Relaxed surfaces of Gd2Sn2O7 (Fd-3m)

Miller indices refer to the conventional cell with roughly a = 10.5 Å. A slab's termination, or an adsorbate's site, needn't be the most stable one. Unless it was free, the lattice is the bulk crystal's, which may come from another functional.

A (211) slab (20 Gd, 70 O and 20 Sn atoms), relaxed in r2SCAN with the first 44 atoms held:
110
Lattice="7.4088 0 0 0 18.1479 0 0 0 25.5101" pbc="T T F"
O 3.996 11.104 11.067
O 7.117 11.104 11.067
O 3.996 15.641 11.067
O 7.117 15.641 11.067
Gd 0 0 11.235
Gd 3.704 0 11.235
Sn 0 9.074 11.235
Sn 3.704 9.074 11.235
O 0.292 2.507 11.404
O 3.412 2.507 11.404
O 0.292 7.044 11.404
O 3.412 7.044 11.404
O 5.557 8.556 11.968
O 5.557 13.093 11.968
Sn 1.852 6.049 12.305
Gd 5.557 6.049 12.305
O 1.852 12.855 12.305
Gd 1.852 15.123 12.305
Sn 5.557 15.123 12.305
O 1.852 17.392 12.305
O 5.557 3.542 12.642
O 5.557 17.153 12.642
O 0.292 5.055 13.205
O 3.412 5.055 13.205
O 0.292 9.592 13.205
O 3.412 9.592 13.205
Sn 0 3.025 13.374
Sn 3.704 3.025 13.374
Gd 0 12.099 13.374
Gd 3.704 12.099 13.374
O 3.996 0.995 13.543
O 7.117 0.995 13.543
O 3.996 14.606 13.543
O 7.117 14.606 13.543
O 1.852 2.507 14.106
O 1.852 7.044 14.106
Gd 1.852 0 14.443
Sn 5.557 0 14.443
O 5.557 6.805 14.443
Sn 1.852 9.074 14.443
Gd 5.557 9.074 14.443
O 5.557 11.342 14.443
O 1.852 11.104 14.781
O 1.852 15.641 14.781
O 5.54 6.988 7.688
Sn 1.845 0.134 7.933
O 4.911 1.908 7.985
O 1.851 6.748 8.096
O 1.838 11.064 8.088
Gd 5.472 18.044 8.098
Sn 5.558 8.86 8.237
Gd 1.84 9.013 8.327
O 5.531 15.592 8.274
O 5.548 10.78 8.392
O 0.227 17.121 8.65
O 3.439 17.11 8.679
O 3.471 3.634 8.93
O 0.194 3.601 8.959
Gd 0.082 5.891 9.108
Gd 3.652 5.994 9.106
Sn 7.307 15.133 9.143
O 3.891 8.509 9.249
Sn 3.781 15.106 9.155
O 7.215 8.514 9.253
O 4.007 13.157 9.322
O 7.082 13.178 9.315
O 1.841 14.692 9.462
O 1.844 0.923 9.821
Gd 1.84 12.105 9.887
Gd 5.539 3.011 9.984
Sn 1.819 3.02 10.095
Sn 5.554 12.042 10.087
O 5.584 0.544 10.156
O 5.547 5.283 10.169
O 1.894 5.038 10.518
O 1.852 9.554 10.569
O 3.981 17.184 15.289
O 7.129 17.183 15.292
O 4.029 3.455 15.358
O 7.083 3.455 15.358
Gd 3.732 5.878 15.497
Gd 7.38 5.877 15.5
Sn 0.044 15.157 15.596
Sn 3.663 15.157 15.599
O 0.24 8.475 15.779
O 3.465 8.475 15.779
O 0.35 13.135 15.784
O 3.358 13.133 15.781
O 5.559 14.641 16.155
O 5.554 0.893 16.292
O 1.852 5.19 16.461
Gd 5.557 12.22 16.536
O 1.85 0.649 16.586
Gd 1.854 3.042 16.585
O 5.558 9.976 16.577
Sn 1.854 12.003 16.593
Sn 5.555 3.092 16.788
O 5.556 5.144 16.801
Gd 3.743 0.046 17.384
Gd 7.361 0.05 17.385
O 3.162 15.945 17.456
O 0.557 15.962 17.451
Sn 3.83 9.262 17.629
Sn 7.285 9.262 17.629
O 0.236 11.272 17.58
O 3.471 11.272 17.581
O 3.872 2.288 17.774
O 7.24 2.287 17.774
O 1.853 8.914 18.188
O 5.557 8.591 18.644
